Relaxed structures: amorphous Ge40Se38Te22

A learned potential made each cell by melting and quenching, and DFT then relaxed it at 0 K.

A cell of the glass, with its volume free (Ge40Se38Te22), relaxed in r2SCAN+rVV10:
100
Lattice="14.4398 0 0 0 14.4398 0 0 0 14.4398" pbc="T T T"
Se 3.188 5.003 0.065
Ge 4.356 12.072 0.071
Te 13.011 5.006 0.349
Ge 11.132 0.765 0.363
Ge 3.272 7.362 0.576
Ge 7.664 13.795 0.681
Ge 10.861 11.453 0.757
Te 13.533 11.094 0.925
Ge 5.649 8.332 0.96
Te 9.437 9.271 1.023
Se 6.29 11.561 1.402
Ge 11.587 3.055 1.565
Te 2.474 11.19 1.634
Te 13.873 13.855 1.603
Ge 8.185 2.912 1.746
Se 5.88 3.387 1.84
Se 9.799 13.191 1.99
Se 1.349 7.667 2.068
Se 9.829 4.588 2.223
Ge 2.18 13.747 2.393
Ge 1.043 5.303 2.937
Se 12.968 2.329 3.36
Te 6.498 7.663 3.445
Se 8.467 1.318 3.55
Ge 8.592 9.194 3.511
Se 2.308 2.452 4.125
Se 2.971 6.123 4.378
Te 13.423 6.242 4.49
Se 5.15 14.352 4.534
Se 10.415 8.308 4.736
Te 8.227 11.598 4.675
Se 1.55 13.238 4.751
Ge 6.698 1.607 5.139
Ge 12.661 3.845 5.157
Se 4.655 10.845 5.31
Ge 2.985 0.538 5.369
Ge 3.402 4.072 5.451
Te 6.024 4.076 5.546
Se 11.021 0.234 5.624
Se 1.133 9.361 5.622
Se 12.35 11.154 6.094
Te 10.238 4.19 6.203
Ge 6.697 10.335 6.443
Ge 10.043 10.058 6.458
Ge 1.455 7.012 6.667
Ge 3.086 9.885 6.779
Se 13.84 2.737 6.862
Se 7.496 8.141 6.974
Ge 9.879 1.719 7.114
Se 7.628 0.888 7.22
Ge 11.754 13.141 7.237
Se 3.943 7.721 7.386
Se 2.709 0.539 7.728
Te 2.493 4.299 7.875
Ge 14.329 11.109 8.024
Ge 4.51 12.885 7.965
Se 13.789 13.736 8.323
Ge 12.28 3.802 8.496
Te 11.908 7.093 8.498
Ge 5.057 4.384 8.679
Se 6.659 11.123 8.687
Se 2.781 11.25 8.738
Te 7.954 5.153 8.796
Ge 10.845 9.945 9.071
Te 9.987 12.633 9.103
Ge 4.404 1.765 9.175
Ge 6.735 8.657 9.28
Te 10.721 1.773 9.532
Te 1.063 8.163 9.491
Ge 3.926 8.146 9.908
Ge 9.836 6.443 10.024
Se 13.002 10.637 10.22
Se 5.123 13.949 10.271
Te 0.017 4.162 10.525
Ge 13.627 6.721 10.472
Ge 12.454 13.102 10.464
Se 4.285 5.805 10.696
Se 2.746 2.124 10.932
Te 9.08 8.854 10.938
Ge 6.741 5.786 11.38
Ge 3.372 0.055 11.841
Se 10.389 4.943 11.781
Te 1.256 12.908 12.102
Se 6.236 3.472 12.318
Se 12.774 7.852 12.414
Se 4.712 10.984 12.484
Se 12.629 1.409 12.638
Te 8.189 12.611 12.66
Se 10.667 12.003 12.883
Ge 14.022 3.38 12.996
Se 2.147 8.414 13.129
Ge 0.127 0.269 13.64
Ge 10.945 6.502 13.6
Ge 6.86 10.188 13.757
Te 8.865 1.857 13.879
Se 1.395 2.233 14.104
Te 4.538 0.251 14.169
Se 6.811 6.542 14.179
Ge 5.515 4.581 14.253
Ge 0.096 8.467 14.362

A cell of the glass, with its volume free (Ge40Se38Te22), relaxed in r2SCAN+rVV10:
100
Lattice="14.4181 0 0 0 14.4181 0 0 0 14.4181" pbc="T T T"
Ge 12.109 3.058 0.046
Ge 13.235 11.583 0.428
Ge 5.765 8.233 0.493
Ge 9.553 8.149 0.563
Ge 2.234 10.171 0.802
Te 1.198 12.546 0.928
Ge 9.701 2.68 0.976
Ge 13.068 9.157 0.983
Ge 3.243 2.136 1.054
Te 4.823 10.626 1.106
Se 12.926 5.021 1.191
Te 11.495 13.372 1.154
Se 4.085 6.749 1.255
Se 4.049 14.19 1.551
Se 7.62 7.677 1.873
Se 5.236 3.283 2.063
Se 11.18 8.466 2.291
Se 8.749 0.821 2.374
Te 0.78 8.653 2.404
Se 9.366 4.418 2.607
Ge 11.715 4.37 3.091
Te 7.792 11.426 3.093
Ge 9.783 13.005 3.132
Se 12.237 2.097 3.335
Ge 4.239 6.928 3.654
Se 2.18 2.017 3.755
Se 2.386 5.428 3.942
Ge 4.482 2.647 4.183
Ge 0.061 12.352 4.324
Ge 10.065 1.547 4.418
Te 6.471 5.985 4.749
Se 12.299 6.018 4.686
Se 4.123 9.027 4.655
Se 2.642 12.639 4.835
Ge 7.888 9.338 4.898
Se 5.887 0.906 5.093
Se 10.467 13.715 5.285
Ge 2.084 0.377 5.483
Se 14.109 0.204 5.674
Ge 9.31 3.449 6.048
Ge 5.098 4.172 6.054
Ge 1.846 5.7 6.246
Se 13.604 11.085 6.312
Te 0.736 8 6.428
Te 10.171 9.363 6.437
Ge 9.726 6.525 6.63
Ge 12.628 4.815 6.73
Se 6.533 10.242 6.807
Se 11.62 2.648 6.858
Ge 5.145 8.088 6.863
Se 0.397 3.984 7.019
Ge 6.154 2.185 7.129
Se 2.727 1.69 7.345
Ge 3.252 11.44 7.436
Se 3.729 5.322 7.648
Ge 13.988 13.035 7.567
Se 8.416 2.033 7.797
Te 5.498 12.976 8.135
Se 11.559 6.162 8.312
Te 7.447 6.348 8.34
Ge 8.327 9.376 8.491
Ge 4.628 0.963 8.708
Ge 1.286 8.23 8.942
Te 12.025 13.862 9.007
Ge 12.723 1.99 9.12
Te 1.613 12.792 9.116
Te 3.684 9.203 9.229
Te 13.519 9.476 9.576
Te 9.23 11.821 9.956
Se 1.187 6.134 10.146
Te 8.331 4.554 10.306
Te 1.058 2.024 10.401
Se 7.159 0.822 10.597
Ge 10.876 2.641 10.782
Se 9.924 8.117 10.769
Ge 6.587 12.797 10.793
Ge 3.516 1.078 11.056
Se 6.396 9.705 11.417
Se 4.818 6.078 11.53
Ge 8.785 9.986 11.673
Te 3.576 13.009 11.944
Ge 8.558 6.548 11.958
Ge 2.518 6.623 12.058
Ge 14.036 9.63 12.061
Se 12.374 4.108 12.197
Te 10.865 0.482 12.368
Ge 6.331 7.611 12.54
Se 13.14 11.759 12.463
Ge 8.337 0.838 12.645
Ge 0.225 3.132 12.596
Te 2.293 9.356 12.563
Se 4.715 2.072 13.029
Se 13.042 7.927 13.358
Se 8.044 2.992 13.703
Se 9.956 6.109 13.825
Ge 4.951 14.22 13.828
Te 1.758 4.894 13.853
Se 9.515 10.283 13.926
Te 7.373 13.243 13.971
Se 13.992 1.568 14.323

A cell of the glass, with its volume free (Ge40Se38Te22), relaxed in r2SCAN+rVV10:
100
Lattice="14.3459 0 0 0 14.3459 0 0 0 14.3459" pbc="T T T"
Ge 2.516 11.425 0.032
Ge 1.316 8.171 0.123
Se 7.834 9.915 0.217
Se 10.077 1.217 0.396
Ge 8.893 13.515 0.352
Te 7.763 5.98 0.629
Ge 6.164 1.59 0.718
Te 14.266 0.155 0.926
Ge 3.627 4.213 1.191
Se 0.644 10.426 1.217
Se 11.547 10.684 1.16
Te 3.562 13.4 1.325
Ge 0.314 2.684 1.708
Ge 10.724 8.449 1.854
Ge 11.676 5.268 1.979
Se 12.859 7.365 2.194
Te 2.303 6.697 2.589
Te 5.794 3.531 2.678
Te 4.628 11.122 2.653
Te 8.337 12.605 2.744
Se 2.274 2.709 3.048
Se 12.774 3.39 2.991
Ge 7.39 5.775 3.33
Se 9.922 5.388 3.549
Te 6.184 8.491 3.679
Se 8.814 2.251 4.057
Te 9.775 9.188 4.311
Ge 7.73 0.143 4.388
Ge 3.96 7.426 4.427
Se 5.388 0.48 4.579
Ge 1.711 4.769 4.567
Se 13.279 10.444 4.608
Te 12.489 0.261 4.725
Ge 4.497 12.603 4.76
Ge 11.207 12.093 5.121
Se 2.616 9.197 5.446
Te 4.27 5.193 5.601
Te 2.138 13.452 5.568
Ge 10.288 1.268 5.674
Ge 11.931 8.737 5.766
Te 13.261 6.598 6.019
Ge 7.493 8.777 6.332
Se 8.906 13.825 6.433
Ge 0.43 11.266 6.47
Se 5.716 11.641 6.564
Se 8.461 6.483 6.878
Ge 4.127 9.917 7.096
Se 3.56 2.093 7.312
Se 7.091 2.735 7.303
Te 12.699 13.011 7.332
Se 10.788 2.964 7.407
Se 14.17 2.786 7.474
Se 1.718 5.934 7.878
Se 5.424 8.137 7.891
Ge 11.246 9.362 8.135
Ge 3.361 13.521 8.137
Se 9.113 10.46 8.169
Ge 0.677 9.175 8.338
Ge 1.642 2.129 8.752
Ge 5.288 2.768 8.832
Ge 8.866 2.831 8.846
Ge 13.675 5.74 8.751
Ge 8.927 6.693 9.134
Ge 12.58 1.771 9.227
Te 2.806 10.801 9.163
Te 13.034 10.844 9.412
Se 1.241 14.231 9.408
Se 5.214 5.043 9.539
Se 11.131 7.491 9.613
Ge 2.833 5.281 9.814
Se 9.226 0.919 10.24
Ge 0.296 7.626 10.345
Se 8.899 4.638 10.369
Ge 5.054 9.081 10.374
Ge 8.295 10.199 10.431
Se 6.233 11.289 10.382
Se 5.248 1.054 10.521
Se 2.14 3.215 10.79
Se 12.782 3.8 10.758
Se 7.633 7.904 10.849
Se 2.419 6.939 11.43
Te 10.349 11.249 11.595
Ge 7.351 1.09 11.711
Se 12.63 14.12 11.802
Te 1.512 12.089 12.096
Ge 0.753 0.33 12.265
Ge 4.968 3.61 12.384
Te 13.382 8.379 12.581
Se 7.106 13.478 13.034
Se 7.349 3.008 13.129
Ge 12.833 3.337 13.089
Ge 13.508 10.971 13.489
Te 5.294 6.12 13.689
Ge 12.267 1.005 13.775
Te 10.957 4.925 13.847
Te 3.873 9.314 13.859
Ge 9.336 8.018 14.032
Se 3.895 1.997 14.062
Se 0.583 4.037 14.105
Ge 9.697 11.284 14.099

A cell of the glass, with its volume free (Ge40Se38Te22), relaxed in r2SCAN+rVV10:
100
Lattice="14.4032 0 0 0 14.4032 0 0 0 14.4032" pbc="T T T"
Se 2.028 8.12 0.034
Se 10.515 2.609 0.286
Te 8.751 8.813 0.46
Ge 0.573 2.598 0.625
Ge 7.507 13.088 0.607
Ge 11.354 9.145 0.679
Ge 10.936 14.336 0.692
Se 5.485 9.969 0.909
Se 2.247 11.86 1.08
Ge 8.163 2.307 1.183
Se 2.581 1.535 1.49
Ge 8.541 11.078 1.785
Te 11.224 11.551 1.892
Te 3.983 4.813 1.976
Ge 3.022 7.252 1.964
Se 8.881 0.027 2.212
Ge 6.8 4.813 2.203
Se 13.711 3.85 2.261
Ge 4.253 11.445 2.292
Ge 1.748 13.866 2.255
Ge 11.475 2.987 2.463
Ge 0.02 9.074 2.491
Se 13.823 13.886 2.559
Ge 5.032 8.45 2.738
Te 5.477 13.709 2.723
Te 11.946 7.926 3.053
Se 9.896 4.609 3.254
Se 1.206 7.141 3.457
Te 7.067 7.182 3.584
Se 11.371 1.255 4.091
Se 7.932 10.708 4.146
Te 6.328 3.156 4.361
Te 3.862 10.073 4.445
Ge 11.319 10.247 4.469
Se 2.409 13.487 4.519
Ge 4.239 4.65 4.601
Ge 0.055 12.916 4.668
Ge 6.725 12.667 4.8
Te 14.119 10.352 4.983
Te 2.015 3.359 5.106
Ge 13.458 1.695 5.295
Ge 10.184 4.421 5.645
Se 7.913 0.155 5.656
Se 12.435 5.157 5.832
Se 4.57 6.737 5.78
Ge 3.671 1.26 6.271
Se 13.399 13.953 6.456
Te 8.253 5.784 6.74
Te 5.097 12.295 6.844
Se 10.324 12.723 6.915
Se 9.868 2.486 7
Se 0.709 6.792 6.969
Te 11.155 8.632 7.087
Ge 13.074 3.347 7.356
Ge 1.004 4.408 7.389
Te 7.318 9.427 7.388
Ge 3.002 6.721 7.608
Ge 6.805 14.079 7.753
Se 1.941 0.967 7.909
Ge 11.15 10.966 8.31
Se 5.564 1.563 8.501
Ge 9.043 7.683 8.541
Se 2.989 4.595 8.73
Ge 8.903 3.932 8.775
Te 3.311 9.027 8.794
Te 13.756 10.716 8.844
Ge 8.993 13.238 8.844
Te 11.459 5.23 9.231
Ge 13.113 7.867 9.323
Ge 5.865 8.654 9.332
Ge 3.635 14.345 9.37
Se 6.164 6.257 9.575
Te 9.744 1.027 10.149
Se 9.733 11.328 10.167
Se 13.646 14.145 10.364
Se 13.942 3.293 10.613
Te 1.091 7.083 11.029
Se 2.241 11.673 11.134
Ge 14.317 11.959 11.1
Te 6.272 13.013 11.194
Se 11.447 8.497 11.341
Se 2.913 1.229 11.521
Ge 0.502 1.354 11.572
Ge 11.023 6.138 11.672
Te 6.871 9.34 11.67
Ge 6.737 6.756 11.864
Ge 8.176 0.237 12.104
Ge 0.064 5.038 12.216
Ge 3.561 8.027 12.508
Te 8.784 5.384 12.767
Ge 2.466 13.429 12.9
Se 13.13 11.379 13.042
Ge 13.27 8.856 13.202
Se 4.97 6.102 13.294
Se 4.838 12.893 13.293
Se 9.666 13.152 13.268
Se 7.072 1.841 13.411
Se 12.467 5.475 13.464
Se 13.836 1.009 13.713
Se 1.714 4.212 13.712

A cell of the glass, with its volume free (Ge40Se38Te22), relaxed in r2SCAN+rVV10:
100
Lattice="14.5074 0 0 0 14.5074 0 0 0 14.5074" pbc="T T T"
Ge 14.445 10.139 0.238
Te 9.796 13.063 0.276
Se 9.365 9.292 0.403
Se 10.415 5.377 0.469
Ge 14.03 0.87 0.625
Se 1.363 2.805 0.613
Ge 12.464 4.187 0.778
Ge 11.181 7.633 0.764
Te 12.638 12.105 0.75
Ge 5.354 3.935 1.122
Te 3.141 5.734 1.263
Se 11.877 2.002 1.362
Se 7.013 5.85 1.426
Te 3.042 12.536 1.373
Se 5.475 9.373 1.558
Te 1.421 8.674 2.092
Ge 2.654 0.694 2.225
Ge 5.161 7.08 2.173
Se 13.785 5.213 2.534
Ge 3.491 10.237 2.531
Ge 0.653 12.426 2.85
Se 0.33 0.396 3.1
Se 11.113 8.168 3.085
Se 6.953 2.971 3.39
Ge 12.27 6.305 4.043
Se 7.891 11.276 3.981
Se 11.476 12.581 4.066
Ge 3.807 0.92 4.54
Te 6.495 0.566 4.565
Se 10.789 1.577 4.572
Ge 5.272 6.633 4.574
Ge 13.09 10.079 4.829
Ge 5.594 4.201 4.857
Se 10.485 5.108 5
Te 3.947 10.552 5.098
Se 7.206 7.871 5.194
Ge 1.805 12.266 5.177
Se 3.469 3.208 5.251
Ge 9.751 11.586 5.416
Ge 6.156 12.285 5.375
Te 14.056 7.473 5.631
Ge 11.421 14.201 5.839
Ge 11.6 3.248 6.014
Te 3.133 6.865 6.039
Se 13.946 3.616 6.138
Te 10.918 9.498 6.402
Se 0.379 10.864 6.595
Te 2.803 14.198 6.63
Se 6.917 4.083 6.832
Se 13.532 14.439 6.776
Se 9.579 13.292 7.105
Ge 7.509 1.482 7.175
Ge 6.666 8.647 7.361
Te 6.704 11.23 7.798
Se 10.585 2.564 8.047
Ge 4.454 7.781 8.061
Ge 13.403 12.336 8.124
Ge 13.54 7.111 8.333
Ge 14.228 3.529 8.51
Se 11.36 6.364 8.544
Se 5.638 0.514 8.635
Ge 5.268 3.683 8.688
Se 8.1 7.429 8.827
Se 1.549 2.11 9.109
Se 0.685 5.598 9.15
Te 3.317 9.813 9.282
Se 1.077 12.79 9.292
Ge 10.35 8.424 9.632
Ge 12.234 2.723 9.734
Se 4.682 6.108 9.726
Se 13.883 9.048 9.701
Te 7.777 3.529 9.919
Ge 0.502 0.302 10.307
Se 12.672 0.533 10.583
Ge 6.901 1.206 10.552
Ge 6.013 10.233 10.652
Ge 6.961 6.366 10.94
Ge 1.471 8.842 10.928
Te 8.941 14.185 10.949
Te 3.147 3.478 11.393
Se 8.693 10.818 11.428
Te 11.279 4.091 11.699
Se 9.835 7.124 11.799
Se 5.142 12.133 11.864
Se 1.845 6.921 12.238
Se 1.554 14.366 12.393
Se 6.162 8.281 12.595
Ge 8.481 8.813 12.687
Te 1.678 10.72 12.72
Ge 7.426 12.62 12.742
Ge 6.214 1.881 12.869
Te 5.36 4.383 12.856
Te 13.778 4.001 13.008
Ge 10.318 0.818 13.211
Ge 2.562 1.797 13.281
Ge 10.97 10.97 13.458
Te 13.186 8.029 13.704
Ge 2.981 8.235 14.015
Se 4.533 0.844 14.255
Te 8.196 1.984 14.492

A cell of the glass, with its volume free (Ge40Se38Te22), relaxed in r2SCAN+rVV10:
100
Lattice="14.3157 0 0 0 14.3157 0 0 0 14.3157" pbc="T T T"
Ge 8.832 8.223 0.247
Te 4.246 5.819 0.27
Ge 7.7 13.853 0.446
Ge 4.73 0.837 0.486
Se 6.792 1.923 0.699
Se 10.865 6.783 0.826
Se 0.143 6.045 1.042
Se 9.194 10.687 1.01
Ge 12.9 7.874 1.168
Ge 10.126 2.986 1.441
Ge 5.253 10.253 1.426
Te 1.069 1.829 1.745
Te 2.461 10.173 1.725
Te 10.929 0.349 1.879
Ge 5.091 7.708 2.069
Se 7.387 6.742 2.248
Ge 12.214 11.453 2.445
Ge 3.411 1.135 2.592
Se 12.103 3.828 2.66
Se 7.355 13.451 3.026
Ge 8.442 11.337 3.129
Te 13.327 9.114 3.395
Ge 13.09 1.167 3.495
Se 4.155 3.261 3.496
Ge 2.083 11.906 3.71
Te 8.547 3.17 3.853
Ge 1.964 8.281 3.881
Se 10.196 8.038 3.966
Se 3.748 13.573 4.077
Ge 9.356 0.453 4.199
Se 0.573 4.733 4.217
Te 13.929 12.801 4.157
Ge 7.874 7.893 4.3
Se 6.826 10.042 4.344
Te 4.259 6.855 4.363
Se 10.453 11.815 4.488
Ge 10.977 3.541 4.76
Ge 2.46 3.67 5.144
Ge 10.601 9.658 5.63
Te 2.475 10.295 5.681
Se 1.532 1.524 5.784
Te 11.697 1.371 6.034
Se 11.576 5.403 6.079
Se 5.318 1.961 6.332
Se 7.39 6.622 6.289
Ge 13.792 4.549 6.408
Te 12.715 9.477 6.983
Se 8.872 10.165 7.247
Se 8.142 13.865 7.326
Ge 3.369 0.777 7.499
Ge 2.641 4.827 7.451
Ge 14.088 2.232 7.584
Te 0.721 6.55 7.584
Ge 4.841 8.598 7.826
Se 5.139 11.861 7.854
Te 1.065 12.469 8.015
Ge 6.738 1.353 8.065
Ge 8.24 7.974 8.08
Se 4.573 5.961 8.408
Te 8.501 3.24 8.454
Se 11.429 12.649 8.535
Se 10.186 6.879 8.913
Ge 10.976 10.075 8.957
Te 2.268 2.859 9.095
Ge 3.149 11.348 9.137
Se 2.923 9 9.334
Ge 9.433 13.77 9.345
Se 6.636 8.559 9.663
Ge 5.783 12.775 9.996
Se 5.612 0.849 10.076
Ge 7.327 5.217 10.121
Ge 9.95 1.801 10.156
Te 11.954 3.414 10.169
Te 0.385 14.165 10.202
Se 13.699 10.24 10.342
Ge 12.808 12.476 10.616
Ge 4.08 5.708 10.865
Te 8.15 12.248 11.044
Se 3.825 12.229 11.249
Ge 10.317 7.058 11.3
Se 5.589 3.965 11.359
Se 12.673 6.782 11.524
Te 1.69 4.878 11.632
Ge 12.512 9.104 12.091
Se 10.102 9.3 12.143
Se 9.228 1.722 12.377
Te 8.761 5.379 12.474
Ge 4.375 7.637 12.521
Se 11.431 12.504 12.478
Te 13.502 1.361 12.809
Ge 10.896 3.493 12.886
Se 2.234 8.658 12.913
Se 3.453 1.673 12.951
Te 6.028 9.492 13.173
Ge 1.767 6.486 13.713
Ge 1.478 0.67 13.776
Se 1.283 12.651 13.772
Se 13.529 9.721 14.111
Se 5.362 12.951 14.229
Ge 13.141 13.31 14.245
